Relaxed structures from a DFT study of SiCl2F adsorbed on Si-terminated Mo5Si3(110)

They can include metastable forms and reference structures, such as a clean host or a free molecule. Learned potentials proposed many of the starting structures, and made any amorphous part.

A slab (Cl2FMo30Si25), relaxed in rev-vdW-DF2 with the first 21 atoms held:
58
Lattice="10.0396 0 0 -0.743 10.012 0 0 0 22.5" pbc="T T F"
Si 9.141 0.834 6
Si 7.344 2.503 6
Si 5.547 4.172 6
Si 3.75 5.84 6
Si 1.953 7.509 6
Si 0.156 9.178 6
Mo 6.842 0.161 7.01
Mo 1.4 1.508 7.01
Mo 3.248 3.498 7.01
Mo 7.846 4.845 7.01
Mo -0.346 6.835 7.01
Mo 4.251 8.183 7.01
Si 4.121 0.834 7.129
Si 0.527 4.172 7.129
Si 6.973 7.509 7.129
Mo 8.93 2.409 8.058
Mo 5.758 2.597 8.058
Mo 5.335 5.746 8.058
Mo 2.164 5.935 8.058
Mo 1.741 9.083 8.058
Mo 8.61 9.272 8.058
Mo 4.998 0.008 9.428
Si 0.766 0.84 9.379
Si 7.468 0.834 9.378
Mo 3.233 1.647 9.428
Mo 1.407 3.35 9.423
Si 3.873 4.171 9.378
Si 7.225 4.177 9.398
Mo -0.361 4.991 9.45
Si 0.269 7.497 9.38
Si 3.633 7.501 9.379
Mo 6.088 8.325 9.423
Mo 7.855 6.684 9.45
Mo 8.919 2.441 10.746
Mo 5.732 2.569 10.705
Mo 5.369 5.738 10.746
Mo 2.14 5.925 10.721
Mo 1.74 9.082 10.712
Mo 8.602 9.246 10.721
Mo 6.82 0.122 11.72
Mo 1.39 1.512 11.735
Mo 3.212 3.472 11.72
Mo 4.256 8.173 11.735
Si 4.11 0.822 11.845
Si 0.54 4.16 11.817
Si 6.961 7.521 11.818
Mo 7.825 4.824 11.859
Mo -0.334 6.846 11.864
Si 9.117 0.819 12.735
Si 3.736 5.815 12.735
Si 7.276 2.438 12.765
Si 5.486 4.098 12.765
Si 1.986 7.516 12.757
Si 0.16 9.211 12.757
F 8.046 5.069 14.24
Si 9.206 6.287 14.232
Cl 0.636 5.414 15.431
Cl 8.284 7.695 15.466

A slab (Cl2FMo30Si25), relaxed in rev-vdW-DF2 with the first 21 atoms held:
58
Lattice="10.0396 0 0 -0.743 10.012 0 0 0 22.5" pbc="T T F"
Si 9.141 0.834 6
Si 7.344 2.503 6
Si 5.547 4.172 6
Si 3.75 5.84 6
Si 1.953 7.509 6
Si 0.156 9.178 6
Mo 6.842 0.161 7.01
Mo 1.4 1.508 7.01
Mo 3.248 3.498 7.01
Mo 7.846 4.845 7.01
Mo -0.346 6.835 7.01
Mo 4.251 8.183 7.01
Si 4.121 0.834 7.129
Si 0.527 4.172 7.129
Si 6.973 7.509 7.129
Mo 8.93 2.409 8.058
Mo 5.758 2.597 8.058
Mo 5.335 5.746 8.058
Mo 2.164 5.935 8.058
Mo 1.741 9.083 8.058
Mo 8.61 9.272 8.058
Mo 4.999 0.008 9.424
Si 0.768 0.839 9.379
Si 7.467 0.837 9.375
Mo 3.233 1.65 9.425
Mo 1.405 3.352 9.426
Si 3.875 4.173 9.378
Si 7.23 4.185 9.41
Si 0.266 7.495 9.385
Si 3.632 7.5 9.378
Mo 6.089 8.324 9.421
Mo -0.363 4.991 9.454
Mo 7.856 6.682 9.456
Mo 8.918 2.445 10.746
Mo 5.739 2.579 10.695
Mo 2.135 5.923 10.719
Mo 1.737 9.081 10.709
Mo 8.597 9.248 10.721
Mo 5.376 5.736 10.75
Mo 6.817 0.106 11.712
Mo 1.395 1.522 11.734
Mo 3.202 3.472 11.718
Mo 4.262 8.174 11.729
Si 4.112 0.824 11.832
Si 0.526 4.174 11.825
Si 6.969 7.508 11.821
Mo 7.823 4.8 11.941
Mo -0.329 6.876 11.887
Si 9.121 0.825 12.724
Si 3.739 5.818 12.728
Si 7.26 2.399 12.751
Si 5.465 4.091 12.762
Si 2.001 7.517 12.752
Si 0.173 9.232 12.754
Si 9.26 6.698 14.305
Cl 8.12 4.861 14.575
Cl 8.027 8.055 15.316
F 0.407 6.447 15.375

A slab (Cl2FMo30Si25), relaxed in rev-vdW-DF2 with the first 21 atoms held:
58
Lattice="10.0396 0 0 -0.743 10.012 0 0 0 22.5" pbc="T T F"
Si 9.141 0.834 6
Si 7.344 2.503 6
Si 5.547 4.172 6
Si 3.75 5.84 6
Si 1.953 7.509 6
Si 0.156 9.178 6
Mo 6.842 0.161 7.01
Mo 1.4 1.508 7.01
Mo 3.248 3.498 7.01
Mo 7.846 4.845 7.01
Mo -0.346 6.835 7.01
Mo 4.251 8.183 7.01
Si 4.121 0.834 7.129
Si 0.527 4.172 7.129
Si 6.973 7.509 7.129
Mo 8.93 2.409 8.058
Mo 5.758 2.597 8.058
Mo 5.335 5.746 8.058
Mo 2.164 5.935 8.058
Mo 1.741 9.083 8.058
Mo 8.61 9.272 8.058
Mo 5.01 0.019 9.425
Si 0.776 0.833 9.375
Si 7.474 0.83 9.379
Mo 3.244 1.661 9.424
Mo 1.411 3.357 9.422
Si 3.867 4.181 9.378
Si 7.233 4.186 9.385
Si 0.27 7.496 9.41
Si 3.625 7.508 9.378
Mo 6.095 8.33 9.425
Mo -0.356 4.999 9.455
Mo 7.862 6.69 9.454
Mo 8.941 2.433 10.72
Mo 5.761 2.6 10.708
Mo 5.364 5.758 10.719
Mo 1.761 9.103 10.695
Mo 8.621 9.236 10.746
Mo 2.124 5.946 10.75
Mo 6.848 0.147 11.735
Mo 1.425 1.562 11.711
Mo 3.237 3.508 11.729
Mo 4.298 8.21 11.718
Si 4.13 0.845 11.833
Si 0.53 4.173 11.82
Si 6.973 7.508 11.825
Mo 7.828 4.806 11.885
Mo -0.323 6.881 11.94
Si 9.161 0.844 12.723
Si 3.761 5.863 12.729
Si 7.325 2.45 12.755
Si 5.498 4.164 12.752
Si 2.034 7.591 12.762
Si 0.24 9.282 12.752
Si 8.275 4.987 14.304
Cl 9.421 6.821 14.575
Cl 9.504 3.628 15.317
F 7.087 5.24 15.37

A slab (Cl2FMo30Si25), relaxed in rev-vdW-DF2 with the first 21 atoms held:
58
Lattice="10.0396 0 0 -0.743 10.012 0 0 0 22.5" pbc="T T F"
Si 9.141 0.834 6
Si 7.344 2.503 6
Si 5.547 4.172 6
Si 3.75 5.84 6
Si 1.953 7.509 6
Si 0.156 9.178 6
Mo 6.842 0.161 7.01
Mo 1.4 1.508 7.01
Mo 3.248 3.498 7.01
Mo 7.846 4.845 7.01
Mo -0.346 6.835 7.01
Mo 4.251 8.183 7.01
Si 4.121 0.834 7.129
Si 0.527 4.172 7.129
Si 6.973 7.509 7.129
Mo 8.93 2.409 8.058
Mo 5.758 2.597 8.058
Mo 5.335 5.746 8.058
Mo 2.164 5.935 8.058
Mo 1.741 9.083 8.058
Mo 8.61 9.272 8.058
Mo 5 0.009 9.425
Si 0.765 0.84 9.378
Si 7.469 0.835 9.378
Mo 3.232 1.648 9.424
Mo 1.405 3.351 9.421
Si 3.876 4.171 9.375
Si 7.233 4.182 9.41
Si 0.266 7.495 9.385
Si 3.631 7.503 9.379
Mo 6.089 8.324 9.426
Mo -0.364 4.991 9.455
Mo 7.855 6.682 9.454
Mo 5.741 2.577 10.695
Mo 5.372 5.737 10.746
Mo 2.142 5.921 10.72
Mo 1.739 9.08 10.709
Mo 8.6 9.242 10.719
Mo 8.916 2.448 10.75
Mo 6.819 0.113 11.718
Mo 1.39 1.518 11.729
Mo 3.196 3.469 11.711
Mo 4.266 8.178 11.734
Si 4.111 0.824 11.833
Si 0.526 4.168 11.82
Si 6.974 7.509 11.825
Mo 7.801 4.82 11.94
Mo -0.307 6.855 11.886
Si 9.119 0.822 12.729
Si 3.742 5.819 12.724
Si 7.269 2.416 12.762
Si 5.448 4.08 12.751
Si 2.005 7.531 12.755
Si 0.159 9.227 12.752
Si -0.45 6.391 14.304
Cl 7.837 5.125 14.574
Cl 0.991 5.253 15.311
F 9.259 7.556 15.375
